Relaxed surfaces of MgMo2O7 (P21/c)

Miller indices refer to the conventional cell with roughly a = 8.1 Å, b = 5.7 Å, c = 15.0 Å, beta = 115.3°. A slab's termination, or an adsorbate's site, needn't be the most stable one. Unless it was free, the lattice is the bulk crystal's, which may come from another functional.

A (001) slab (4 Mg, 8 Mo and 28 O atoms), relaxed in r2SCAN+rVV10:
40
Lattice="5.6973 0 0 0 8.0127 0 0 0 26.0235" pbc="T T F"
O 1.939 4.05 7.361
O 4.828 4.061 7.362
O 4.747 6.923 7.517
Mg 3.365 5.453 7.724
O 0.595 1.495 7.837
O 1.875 6.841 7.753
Mo 0.532 3.348 8.107
Mo 0.432 7.674 8.283
O 3.878 1.724 9.569
O 3.54 5.287 9.685
O 0.564 3.783 9.784
O 0.288 7.458 9.974
Mo 3.601 1.496 11.233
Mo 3.617 5.812 11.331
O 3.404 7.643 11.483
O 2.087 2.256 11.574
Mg 0.727 3.738 11.821
O 5.096 5.274 12.041
O 4.904 2.374 12.079
O 2.296 5.022 12.169
O 3.402 0.976 13.855
O 0.793 3.625 13.945
O 0.601 0.725 13.982
Mg 4.97 2.261 14.203
O 3.61 3.743 14.449
O 2.293 6.369 14.541
Mo 2.08 0.187 14.693
Mo 2.097 4.503 14.79
O 5.409 6.554 16.049
O 5.133 2.216 16.239
O 2.157 0.712 16.338
O 1.819 4.274 16.455
Mo 5.265 6.337 17.74
Mo 5.165 2.651 17.917
O 5.103 4.504 18.186
Mg 2.333 0.546 18.3
O 3.823 7.171 18.27
O 0.95 7.089 18.506
O 0.87 1.938 18.661
O 3.759 1.949 18.663

A (001) slab (4 Mg, 8 Mo and 28 O atoms), relaxed in r2SCAN+rVV10:
40
Lattice="5.6973 0 0 0 8.0127 0 0 0 28.0237" pbc="T T F"
O 3.115 5.496 7.203
O 4.062 1.742 7.259
Mo 3.552 5.801 8.798
Mo 3.653 1.515 8.869
O 2.098 2.29 9.095
O 5.137 5.097 9.085
O 3.579 7.655 9.113
Mg 0.781 3.713 9.594
O 4.939 2.361 9.797
O 2.321 5.042 9.832
O 3.383 1 11.584
O 0.799 3.658 11.642
O 0.603 0.782 11.784
Mg 4.945 2.289 11.878
O 3.658 3.845 12.094
O 2.116 6.402 12.316
Mo 2.085 0.237 12.477
Mo 2.119 4.531 12.482
O 5.012 2.228 13.904
O 4.718 6.778 13.885
O 2.163 0.771 14.119
O 1.87 4.234 14.138
Mo 4.933 2.762 15.547
Mo 4.967 6.481 15.541
O 4.964 4.61 15.708
O 0.809 7.167 15.93
Mg 2.096 0.71 16.146
O 3.451 2.217 16.239
O 0.535 1.999 16.439
O 3.647 7.354 16.382
O 2.09 0.638 18.227
O 5.17 5.97 18.192
Mg 3.629 7.299 18.429
O 4.946 0.709 18.929
O 0.73 3.357 18.911
O 2.289 5.915 18.939
Mo 0.805 1.484 19.155
Mo 0.703 5.211 19.226
O 1.214 1.257 20.765
O 0.267 5.516 20.821

A (11-2) slab (12 Mg, 24 Mo and 84 O atoms), relaxed in r2SCAN+rVV10:
120
Lattice="9.8317 0 0 -1.6602 14.309 0 0 0 29.5461" pbc="T T F"
O 7.968 6.022 7.381
O 0.976 2.232 7.658
O 1.308 13.209 8.201
Mo 7.469 5.779 8.97
O 4.065 8.774 9.076
Mo 0.666 2.689 9.246
O 7.163 4.063 9.214
O 0.371 4.384 9.246
O 5.954 6.634 9.198
O 3.943 11.576 9.398
Mg 4.047 6.846 9.73
O 1.99 6.752 9.782
Mo 0.887 13.282 9.825
O 8.995 1.868 9.851
O -0.586 14.267 9.96
O 3.976 4.851 10.14
O 8.763 6.499 10.177
Mo 3.985 10.09 10.22
Mg 7.135 2.421 10.271
O 2.236 2.483 10.314
O 0.524 11.671 10.397
O 5.146 2.297 10.497
Mg 9.086 0.044 10.758
O 7.053 0.357 10.758
O 2.319 14.038 10.809
Mo 3.771 3.316 10.905
Mo 0.662 6.487 10.884
O 2.51 9.923 11.133
O 8.393 9.855 11.256
O 7.261 12.431 11.288
Mg 0.565 9.953 11.375
O 5.515 10.048 11.371
O 4.251 7.462 11.635
Mo 3.949 14.16 11.717
O 1 5.188 11.943
O 0.655 7.953 11.92
Mo 7.1 10.812 11.907
O 7.471 3.292 12.035
O 4.296 12.627 12.369
O 9.475 0.706 12.598
O 3.718 3.509 12.62
O 6.769 5.827 12.924
O 5.493 0.933 13.066
O 0.63 10.38 13.333
Mo 7.243 4.277 13.444
Mo 4.189 7.545 13.374
O 0.852 13.188 13.516
O 7.242 10.789 13.647
O 2.839 8.532 13.809
O 3.925 5.966 14.017
Mg 0.83 8.398 13.986
O 8.667 8.106 14.069
O 5.707 8.354 14.106
Mo 9.177 0.691 14.305
O 5.897 3.642 14.407
O 8.867 4.443 14.369
Mo 0.816 11.765 14.447
O 7.86 1.796 14.613
Mg 3.899 4.04 14.578
O 1.062 6.549 14.769
O 7.037 13.416 14.778
O 1.899 3.86 14.933
Mg 5.86 1.616 14.968
O 3.862 2.014 15.139
Mo 7.283 8.2 15.099
O 0.892 1.213 15.177
Mo 0.583 4.965 15.241
O 2.392 11.611 15.44
O -0.568 11.859 15.477
O 4.174 13.999 15.529
Mg 7.268 11.567 15.56
O 5.259 11.433 15.737
O 0.857 9.176 15.899
O 7.247 6.777 16.03
Mo 2.516 1.379 16.102
O 7.469 9.586 16.213
Mo 3.91 12.42 16.172
O 4.266 4.724 16.48
O 1.33 14.138 16.622
O 6.041 2.147 16.926
O 0.284 4.95 16.948
O 3.803 7.338 17.177
O 2.288 2.364 17.511
O 8.759 0.468 17.604
Mo 0.999 9.153 17.639
O 7.444 12.012 17.626
Mo 4.15 5.806 17.829
O 3.848 12.503 17.911
O 2.584 9.917 18.175
Mg 7.534 10.012 18.171
O 0.838 7.534 18.258
O -0.294 10.11 18.29
O 5.589 10.042 18.413
Mo 5.988 2.341 18.641
O 5.779 5.927 18.738
Mo 7.437 13.478 18.662
O 2.706 5.299 18.788
Mg 0.673 5.613 18.789
O 4.613 3.359 19.049
O 7.575 8.294 19.15
O 7.523 3.174 19.232
Mg 2.624 3.235 19.276
Mo 4.114 9.876 19.326
O 5.783 0.805 19.406
O -0.664 13.466 19.369
O 8.685 5.698 19.586
O 0.764 3.789 19.695
Mo 7.212 6.683 19.721
Mg 4.052 13.119 19.816
O 6.109 13.213 19.765
O 4.156 8.389 20.148
O 9.388 1.272 20.3
O 2.596 1.593 20.332
Mo 9.093 2.967 20.3
O 2.145 13.331 20.348
O 4.034 11.191 20.47
Mo 0.63 14.186 20.576
O 6.791 6.756 21.345
O 8.783 3.424 21.888
O 0.131 13.943 22.165
